Relaxed surfaces of AgSbSe (Pnma)

Miller indices refer to the conventional cell with roughly a = 12.9 Å, b = 4.4 Å, c = 6.4 Å. A slab's termination, or an adsorbate's site, needn't be the most stable one. Unless it was free, the lattice is the bulk crystal's, which may come from another functional.

A (321) slab (36 Ag, 36 Sb and 36 Se atoms), relaxed in r2SCAN+rVV10 with the first 24 atoms held:
108
Lattice="13.4092 0 0 -4.6412 14.0941 0 0 0 31.638" pbc="T T F"
Sb 12.065 0.07 14.535
Se 2.585 2.187 14.559
Se 6.281 4.532 14.561
Sb 9.744 6.716 14.728
Ag -0.558 9.422 14.777
Ag 3.138 11.632 14.844
Ag 7.867 2.462 14.96
Ag 11.563 4.672 15.027
Sb 1.261 7.378 15.077
Se 4.723 9.562 15.243
Se 8.42 11.907 15.245
Sb -1.06 14.024 15.27
Sb 6.048 0.951 16.368
Se 9.978 3.067 16.393
Se 0.265 5.413 16.395
Sb 3.727 7.597 16.561
Ag 6.834 10.302 16.611
Ag -2.879 12.512 16.678
Ag 1.85 3.343 16.794
Ag 5.546 5.553 16.861
Sb 8.653 8.259 16.91
Sb 10.974 0.81 17.103
Se -1.293 10.443 17.077
Se 2.403 12.788 17.079
Sb 5.028 10.306 7.644
Se 5.774 7.918 7.914
Se 2.062 5.822 7.995
Sb 11.434 4.166 8.278
Se 2.82 13.428 8.613
Ag 8.224 1.927 9.092
Se 10.845 1.858 9.142
Ag 1.163 7.866 9.118
Ag 4.401 5.978 9.24
Sb 6.317 3.96 9.415
Sb 0.744 4.148 9.428
Se 9.767 5.918 9.538
Sb -0.604 11.85 9.576
Sb 6.384 11.787 9.789
Sb 3.57 11.346 9.94
Se -0.551 9.36 10.183
Ag 6.495 7.59 10.37
Se 0.89 0.295 10.648
Ag 2.452 2.434 10.814
Ag 6.738 0.234 10.932
Se 5.003 2.33 10.967
Ag -2.321 7.414 11.17
Sb 8.406 4.521 11.303
Ag 1.856 9.525 11.397
Se 7.172 9.917 11.391
Se 3.471 7.461 11.48
Sb -2.657 12.201 11.49
Ag 7.179 13.929 11.508
Ag 10.171 2.32 11.64
Sb -0.148 5.668 11.643
Sb -0.038 13.103 12.387
Se -1.15 3.577 12.778
Se 8.374 0.919 12.905
Ag 5.378 8.609 12.907
Ag 0.568 1.527 12.989
Sb 2.384 5.71 13.014
Ag 9.046 10.695 13.047
Ag 4.252 3.654 13.076
Sb 7.315 6.486 13.191
Sb 5.194 12.923 13.267
Se -2.693 8.681 13.402
Se 1.032 11.001 13.431
Se 3.956 3.974 18.207
Se 7.681 6.294 18.236
Sb -0.206 2.052 18.371
Sb -2.327 8.489 18.447
Ag 9.351 4.279 18.591
Sb 2.604 9.265 18.624
Ag 0.736 11.321 18.562
Ag 4.42 13.448 18.649
Ag -0.39 6.366 18.731
Se -3.386 14.056 18.733
Se 6.139 11.398 18.86
Sb 5.026 1.871 19.251
Sb 5.136 9.307 19.995
Ag 8.226 12.655 19.998
Ag 11.218 1.046 20.13
Sb 7.645 2.774 20.148
Se 11.225 5.058 20.247
Ag 3.132 5.45 20.241
Se 1.517 7.514 20.158
Sb -3.418 10.453 20.335
Ag 7.309 7.561 20.468
Ag 2.891 0.647 20.706
Se -0.015 12.645 20.671
Ag 2.536 12.541 20.824
Se 8.74 0.585 20.99
Ag -1.507 7.385 21.268
Se 5.539 5.615 21.455
Sb 1.418 3.629 21.698
Sb 12.013 3.187 21.849
Sb 5.592 3.125 22.062
Se 8.63 9.057 22.1
Sb 4.244 10.827 22.21
Sb -1.329 11.015 22.223
Ag 0.587 8.997 22.398
Ag 3.825 7.109 22.52
Ag -3.236 13.048 22.546
Se 7.552 13.117 22.496
Se 2.168 1.547 23.025
Sb 6.963 10.809 23.361
Se 2.926 9.153 23.643
Se -0.786 7.057 23.724
Sb -0.04 4.669 23.994

A (021) slab (24 Ag, 24 Sb and 24 Se atoms), relaxed in r2SCAN+rVV10 with the first 26 atoms held:
72
Lattice="12.7042 0 0 0 13.4092 0 0 0 26.4029" pbc="T T F"
Ag 10.51 8.724 11.066
Ag 2.194 1.419 11.269
Se 10.585 0.597 11.547
Sb 6.575 0.83 11.468
Se 4.233 13.243 11.805
Sb 0.223 13.01 11.884
Ag 8.547 12.42 12.083
Ag 4.158 5.116 12.286
Sb 12.482 4.526 12.485
Se 8.472 4.293 12.564
Se 2.12 3.53 12.822
Sb 6.13 3.297 12.901
Ag 10.51 2.707 13.1
Ag 2.194 8.812 13.303
Sb 6.575 8.223 13.502
Se 10.585 7.989 13.581
Se 4.233 7.226 13.839
Sb 0.223 6.993 13.918
Ag 8.547 6.404 14.117
Ag 4.158 12.508 14.32
Sb 12.482 11.919 14.519
Se 8.472 11.685 14.598
Sb 6.13 10.689 14.935
Se 2.12 10.923 14.856
Ag 10.51 10.1 15.134
Ag 2.194 2.795 15.337
Sb 6.703 13.078 7.243
Se 11.019 13.15 7.507
Se 4.675 11.591 7.648
Sb 0.251 11.598 7.864
Sb 12.484 3.257 8.062
Ag 2.608 12.981 8.302
Se 8.396 3.141 8.456
Se 1.955 2.036 8.676
Ag 8.886 12.218 8.689
Sb 6.202 1.928 8.854
Ag 10.48 1.727 9.176
Sb 6.625 6.973 9.179
Ag 4 3.47 9.292
Se 10.59 6.709 9.371
Sb 0.077 5.51 9.82
Se 4.342 5.934 9.781
Ag 8.539 5.216 10.09
Ag 2.125 7.242 10.167
Ag 4.308 11.199 10.179
Se 8.517 10.338 10.461
Sb 12.472 10.571 10.45
Sb 6.199 9.257 10.78
Se 2.177 9.697 10.803
Se 10.527 1.822 15.6
Sb 6.505 2.262 15.623
Se 4.188 1.181 15.941
Sb 0.232 0.949 15.953
Ag 8.396 0.32 16.224
Ag 10.58 4.277 16.236
Ag 4.165 6.304 16.313
Se 8.362 5.585 16.622
Sb 12.627 6.009 16.583
Se 2.114 4.81 17.032
Ag 8.704 8.05 17.111
Sb 6.079 4.546 17.224
Ag 2.224 9.792 17.226
Sb 6.502 9.592 17.549
Se 10.749 9.483 17.727
Ag 3.818 12.71 17.714
Se 4.308 8.378 17.946
Ag 10.096 11.947 18.101
Sb 0.22 8.262 18.341
Sb 12.453 13.33 18.539
Se 8.029 13.337 18.755
Se 1.685 11.778 18.896
Sb 6.001 11.85 19.159
